Relaxed structures: C3BrN

In C3BrN, every Br atom was replaced by F or I. Each began in the structure of C3BrN, and the atoms and the lattice relaxed within its symmetry.

C3BrN (P21/m), relaxed in vdW-DF-C09 (SIESTA):
{"group": "P2_1/m", "cell": {"a": 4.97, "b": 5.864, "c": 5.967, "beta": 98.9}, "sites": [["Br", "2e", 0.2544, 0.25, 0.5192], ["C", "2e", 0.042, 0.25, 0.7362], ["C", "2e", 0.111, 0.75, 0.1144], ["C", "2e", 0.2851, 0.75, 0.955], ["N", "2e", 0.4374, 0.75, 0.8167]]}

C3IN (P21/m), relaxed in HSE06+D3 (VASP):
{"group": "P2_1/m", "cell": {"a": 5.55, "b": 6.836, "c": 6.108, "beta": 93.87}, "sites": [["C", "2e", 0.0328, 0.75, 0.7487], ["C", "2e", 0.1111, 0.25, 0.1105], ["C", "2e", 0.2768, 0.25, 0.9573], ["I", "2e", 0.2598, 0.75, 0.5143], ["N", "2e", 0.4193, 0.25, 0.8268]]}

C3IN (P21/m), relaxed in rev-vdW-DF2 (VASP):
{"group": "P2_1/m", "cell": {"a": 5.366, "b": 6.462, "c": 6.055, "beta": 96.07}, "sites": [["C", "2e", 0.0335, 0.75, 0.7515], ["C", "2e", 0.1132, 0.25, 0.1061], ["C", "2e", 0.282, 0.25, 0.9554], ["I", "2e", 0.2604, 0.75, 0.5121], ["N", "2e", 0.4296, 0.25, 0.8254]]}

C3IN (P21/m), relaxed in r2SCAN+D3(BJ) (VASP):
{"group": "P2_1/m", "cell": {"a": 5.385, "b": 6.465, "c": 6.046, "beta": 96.22}, "sites": [["C", "2e", 0.0362, 0.75, 0.7523], ["C", "2e", 0.1094, 0.25, 0.1064], ["C", "2e", 0.2769, 0.25, 0.9565], ["I", "2e", 0.2609, 0.75, 0.5164], ["N", "2e", 0.4232, 0.25, 0.8272]]}

C3IN (P21/m), relaxed in vdW-DF-C09 (SIESTA) (doubtful: it relaxed to a cell whose proportions differ from the given one's by over 8%):
{"group": "P2_1/m", "cell": {"a": 5.256, "b": 6.2, "c": 5.996, "beta": 98.32}, "sites": [["C", "2e", 0.0359, 0.75, 0.7529], ["C", "2e", 0.1148, 0.25, 0.1011], ["C", "2e", 0.2903, 0.25, 0.9508], ["I", "2e", 0.2609, 0.75, 0.5094], ["N", "2e", 0.4448, 0.25, 0.821]]}

C3IN (P21/m), held on the lattice of C3BrN, relaxed in HSE06+D3 (VASP):
{"group": "P2_1/m", "cell": {"a": 5.193, "b": 6.438, "c": 6.139, "beta": 94.32}, "sites": [["C", "2e", 0.0294, 0.75, 0.7543], ["C", "2e", 0.1195, 0.25, 0.103], ["C", "2e", 0.2961, 0.25, 0.9527], ["I", "2e", 0.2551, 0.75, 0.5111], ["N", "2e", 0.4501, 0.25, 0.8257]]}

C3IN (P21/m), held on the lattice of C3BrN, relaxed in rev-vdW-DF2 (VASP):
{"group": "P2_1/m", "cell": {"a": 5.063, "b": 6.115, "c": 6.047, "beta": 96.46}, "sites": [["C", "2e", 0.0348, 0.75, 0.7572], ["C", "2e", 0.1174, 0.25, 0.0988], ["C", "2e", 0.2977, 0.25, 0.9517], ["I", "2e", 0.2586, 0.75, 0.5081], ["N", "2e", 0.4582, 0.25, 0.8263]]}

C3IN (P21/m), held on the lattice of C3BrN, relaxed in r2SCAN+D3(BJ) (VASP):
{"group": "P2_1/m", "cell": {"a": 5.054, "b": 6.083, "c": 6.041, "beta": 96.62}, "sites": [["C", "2e", 0.0363, 0.75, 0.7578], ["C", "2e", 0.1151, 0.25, 0.0993], ["C", "2e", 0.2946, 0.25, 0.9527], ["I", "2e", 0.2588, 0.75, 0.5122], ["N", "2e", 0.4541, 0.25, 0.8278]]}

C3IN (P21/m), held on the lattice of C3BrN, relaxed in vdW-DF-C09 (SIESTA):
{"group": "P2_1/m", "cell": {"a": 4.974, "b": 5.865, "c": 5.961, "beta": 98.93}, "sites": [["C", "2e", 0.0389, 0.25, 0.758], ["C", "2e", 0.1175, 0.75, 0.0946], ["C", "2e", 0.3044, 0.75, 0.9485], ["I", "2e", 0.2595, 0.25, 0.5046], ["N", "2e", 0.473, 0.75, 0.8245]]}
